Relaxed point defects in GeAs2O7 (P21/c)

Each is one defect in a periodic cell, named by the atoms that it adds and removes. Nearby atoms may have rearranged, and its site needn't be the most stable one. Unless it was free, the lattice is the bulk crystal's, which may come from another functional.

One O vacancy (As24Ge12O83), relaxed in r2SCAN:
119
Lattice="-7.7159 9.7352 0.0649 -5.2182 19.4703 -7.9604 -20.6501 9.7352 -7.8306" pbc="T T T"
O -30.789 36.736 -14.356
As -26.822 30.322 -14.288
O -26.821 31.994 -14.285
As -30.822 35.068 -14.314
O -25.789 27.096 -13.999
Ge -24.34 28.295 -13.979
O -29.587 31.822 -14.037
Ge -28.258 33.142 -13.849
O -25.45 29.725 -13.526
O -29.528 34.455 -13.467
O -24.403 24.796 -13.324
As -25.92 25.632 -13.159
O -28.045 29.723 -13.18
As -29.649 30.418 -13.095
O -20.349 22.932 -12.13
O -24.045 27.791 -12.118
O -22.476 20.771 -11.595
O -18.568 25.702 -11.554
O -26.327 25.753 -11.55
O -22.416 30.545 -11.572
As -13.002 23.092 -10.635
As -16.721 27.969 -10.572
O -14.613 23.794 -10.541
As -24.489 27.919 -10.519
O -18.327 28.632 -10.463
O -18.309 18.992 -10.439
As -20.479 23.262 -10.431
O -22.195 23.92 -10.358
O -20.904 19.062 -10.159
O -17.226 23.806 -10.191
O -20.908 28.73 -10.172
O -24.844 23.865 -10.134
Ge -14.419 20.352 -9.78
O -15.695 19.05 -9.678
Ge -22.095 20.45 -9.726
O -20.749 21.706 -9.683
O -13.082 21.658 -9.731
O -12.021 24.07 -9.744
Ge -26.005 25.237 -9.692
Ge -18.145 25.333 -9.75
O -24.601 26.472 -9.652
O -16.773 26.502 -9.69
O -23.411 19.114 -9.621
O -27.404 24.063 -9.629
O -15.726 28.879 -9.636
As -19.582 18.446 -9.353
O -15.841 21.547 -9.416
O -23.49 21.625 -9.352
As -15.825 23.213 -9.419
As -23.451 23.303 -9.367
As -19.591 28.109 -9.36
O -19.601 16.777 -9.321
O -19.599 26.407 -9.348
O -6.472 19.97 -7.974
O -18.251 24.645 -7.998
O -10.408 24.709 -8.003
O -15.556 14.146 -7.874
O -18.143 14.982 -7.922
O -11.604 19.003 -7.922
O -21.924 19.946 -7.858
O -14.202 19.933 -7.935
O -15.564 23.876 -7.922
O -23.213 14.155 -7.789
O -27.022 19.089 -7.775
O -19.315 19.065 -7.832
O -10.159 17.215 -6.587
As -10.222 15.553 -6.526
O -13.9 22.248 -6.451
As -13.883 10.832 -6.423
O -13.889 12.511 -6.413
As -17.865 15.598 -6.413
O -17.832 17.267 -6.431
As -13.884 20.569 -6.432
O -8.919 12.363 -6.191
O -6.383 15.051 -6.217
O -9.941 19.653 -6.167
O -17.676 9.952 -6.084
O -16.652 12.37 -6.097
Ge -15.318 13.682 -6.081
Ge -7.599 13.682 -6.134
O -14.075 15.041 -6.148
O -12.846 17.357 -6.084
Ge -11.387 18.545 -6.064
O -17.67 19.7 -6.09
O -21.8 15.051 -6.013
O -20.55 17.362 -5.961
Ge -19.106 18.567 -6.023
O -8.899 14.951 -5.715
O -12.501 19.999 -5.674
O -12.513 10.253 -5.636
O -16.569 14.973 -5.567
O -11.474 15.039 -5.427
O -15.098 10.258 -5.28
As -8.982 10.95 -5.259
O -19.139 15.065 -5.315
O -15.094 19.996 -5.292
As -16.7 10.94 -5.2
As -20.665 15.877 -5.164
As -12.992 15.893 -5.245
O -7.318 13.243 -4.272
O -11.057 8.34 -4.199
O -15.018 13.214 -4.194
O -11.111 18.037 -4.222
O -9.479 11.103 -3.679
O -13.404 15.997 -3.639
As -3.815 8.476 -2.675
As -7.778 13.389 -2.676
O -5.384 9.248 -2.565
O -9.351 14.12 -2.543
O -4.221 4.387 -2.289
O -7.983 9.326 -2.248
Ge -5.378 5.78 -1.846
O -3.956 7.014 -1.828
Ge -9.177 10.682 -1.778
O -7.821 11.95 -1.786
As -2.865 3.82 -1.471
As -6.638 8.72 -1.454
O -6.682 7.05 -1.416
O -10.57 11.88 -1.445
